Relaxed structures: Fm-3m Al(111) on Pnnm CaBr2(110)

12 cells of Al(111) on 2 of CaBr2(110), with [01-1] along [001]; the film is strained by +2.7% and −2.1% in the plane and +0.0% along its normal. The learned potential PET-MAD placed the film on the substrate, for up to three pairs of terminations. DFT then relaxed up to 6 Å on each side of the interface, with the rest of the substrate held and the rest of the film rigid, and the same atoms of each slab alone.

The interface (Al72Br32Ca16), relaxed in r2SCAN+rVV10:
120
Lattice="8.6662 0 0 0 9.5426 0 0 0 46.08" pbc="T T F"
Br 4.332 9.337 6.896
Br 8.665 9.337 6.896
Br 2.167 5.943 8.127
Br 6.5 5.943 8.127
Ca 2.165 8.947 8.638
Ca 6.498 8.947 8.638
Ca 0.002 4.182 8.868
Ca 4.335 4.182 8.868
Br 2.17 2.339 9.192
Br 6.503 2.339 9.192
Br 4.332 8.627 10.629
Br 8.665 8.627 10.629
Br 0 4.705 11.625
Br 4.333 4.705 11.625
Br 2.167 1.468 13.242
Br 6.5 1.468 13.242
Ca 2.167 4.346 13.487
Ca 6.5 4.346 13.487
Ca 0 9.117 13.487
Ca 4.333 9.117 13.487
Br 2.167 7.224 13.731
Br 6.5 7.224 13.731
Br 0 4.186 15.389
Br 4.333 4.186 15.389
Br 0 9.49 16.351
Br 4.333 9.49 16.351
Br 2.167 6.452 18.009
Br 6.5 6.452 18.009
Ca 0 4.559 18.253
Ca 4.333 4.559 18.253
Ca 2.167 9.33 18.253
Ca 6.5 9.33 18.253
Br 2.167 2.665 18.498
Br 6.5 2.665 18.498
Br 4.336 9.099 20.19
Br 8.663 9.101 20.191
Br 4.377 5.103 21.047
Br 8.623 5.1 21.047
Br 2.171 1.794 22.736
Br 6.497 1.802 22.797
Ca 2.167 4.749 22.873
Ca 6.5 4.747 23
Ca 0.003 9.484 23.04
Ca 4.332 9.475 23.038
Br 2.164 7.649 23.538
Br 6.504 7.657 23.585
Br 0.061 4.416 24.694
Br 4.273 4.426 24.689
Al 0.684 9.082 27.643
Al 3.565 9.083 27.644
Al 2.125 1.928 27.68
Al 5.018 1.92 27.687
Al 7.897 1.92 27.686
Al 0.689 4.31 27.695
Al 3.56 4.309 27.704
Al 2.125 6.689 27.687
Al 5.023 6.697 27.722
Al 7.89 6.696 27.718
Al 6.459 9.082 27.652
Al 6.459 4.308 27.768
Al 0.682 1.126 29.997
Al 3.568 1.126 29.997
Al 6.458 1.125 29.998
Al 2.125 3.517 30.017
Al 5.013 3.511 30.034
Al 7.903 3.512 30.032
Al 0.688 5.9 30.023
Al 3.561 5.901 30.025
Al 6.459 5.908 30.039
Al 2.124 8.287 29.994
Al 5.011 8.29 30.001
Al 7.906 8.29 30
Al 2.125 0.357 32.301
Al 5.014 0.357 32.301
Al 7.903 0.357 32.301
Al 0.681 2.743 32.301
Al 3.57 2.743 32.301
Al 6.458 2.743 32.301
Al 2.125 5.129 32.301
Al 5.014 5.129 32.301
Al 7.903 5.129 32.301
Al 0.681 7.514 32.301
Al 3.57 7.514 32.301
Al 6.458 7.514 32.301
Al 2.125 1.948 34.598
Al 5.014 1.948 34.598
Al 7.903 1.948 34.598
Al 0.681 4.333 34.598
Al 3.57 4.333 34.598
Al 6.458 4.333 34.598
Al 2.125 6.719 34.598
Al 5.014 6.719 34.598
Al 7.903 6.719 34.598
Al 0.681 9.105 34.598
Al 3.57 9.105 34.598
Al 6.458 9.105 34.598
Al 0.683 1.182 36.888
Al 3.572 1.182 36.888
Al 6.461 1.182 36.888
Al 2.128 3.568 36.888
Al 5.017 3.568 36.888
Al 7.905 3.568 36.888
Al 0.683 5.954 36.888
Al 3.572 5.954 36.888
Al 6.461 5.954 36.888
Al 2.128 8.339 36.888
Al 5.017 8.339 36.888
Al 7.905 8.339 36.888
Al 2.126 0.402 39.204
Al 5.015 0.402 39.204
Al 7.903 0.402 39.204
Al 0.682 2.787 39.204
Al 3.57 2.787 39.204
Al 6.459 2.787 39.204
Al 2.126 5.173 39.204
Al 5.015 5.173 39.204
Al 7.903 5.173 39.204
Al 0.682 7.559 39.204
Al 3.57 7.559 39.204
Al 6.459 7.559 39.204

The strained slab of Fm-3m Al(111) alone (Al72), relaxed in r2SCAN+rVV10:
72
Lattice="8.6662 0 0 0 9.5426 0 0 0 25.6" pbc="T T F"
Al 2.124 1.909 7.045
Al 5.013 1.909 7.045
Al 7.902 1.909 7.045
Al 0.68 4.295 7.045
Al 3.569 4.295 7.045
Al 6.457 4.295 7.045
Al 2.124 6.68 7.045
Al 5.013 6.68 7.045
Al 7.902 6.68 7.045
Al 0.68 9.066 7.045
Al 3.569 9.066 7.045
Al 6.457 9.066 7.045
Al 0.682 1.129 9.361
Al 3.57 1.129 9.361
Al 6.459 1.129 9.361
Al 2.126 3.514 9.361
Al 5.015 3.514 9.361
Al 7.904 3.514 9.361
Al 0.682 5.9 9.361
Al 3.57 5.9 9.361
Al 6.459 5.9 9.361
Al 2.126 8.286 9.361
Al 5.015 8.286 9.361
Al 7.904 8.286 9.361
Al 2.124 0.364 11.651
Al 5.012 0.364 11.651
Al 7.901 0.364 11.651
Al 0.679 2.75 11.651
Al 3.568 2.75 11.651
Al 6.457 2.75 11.651
Al 2.124 5.136 11.651
Al 5.012 5.136 11.651
Al 7.901 5.136 11.651
Al 0.679 7.521 11.651
Al 3.568 7.521 11.651
Al 6.457 7.521 11.651
Al 2.124 1.955 13.948
Al 5.012 1.955 13.948
Al 7.901 1.955 13.948
Al 0.679 4.34 13.948
Al 3.568 4.34 13.948
Al 6.457 4.34 13.948
Al 2.124 6.726 13.948
Al 5.012 6.726 13.948
Al 7.901 6.726 13.948
Al 0.679 9.112 13.948
Al 3.568 9.112 13.948
Al 6.457 9.112 13.948
Al 0.682 1.189 16.239
Al 3.571 1.189 16.239
Al 6.459 1.189 16.239
Al 2.126 3.575 16.239
Al 5.015 3.575 16.239
Al 7.904 3.575 16.239
Al 0.682 5.961 16.239
Al 3.571 5.961 16.239
Al 6.459 5.961 16.239
Al 2.126 8.346 16.239
Al 5.015 8.346 16.239
Al 7.904 8.346 16.239
Al 2.124 0.409 18.555
Al 5.013 0.409 18.555
Al 7.902 0.409 18.555
Al 0.68 2.794 18.555
Al 3.569 2.794 18.555
Al 6.457 2.794 18.555
Al 2.124 5.18 18.555
Al 5.013 5.18 18.555
Al 7.902 5.18 18.555
Al 0.68 7.566 18.555
Al 3.569 7.566 18.555
Al 6.457 7.566 18.555
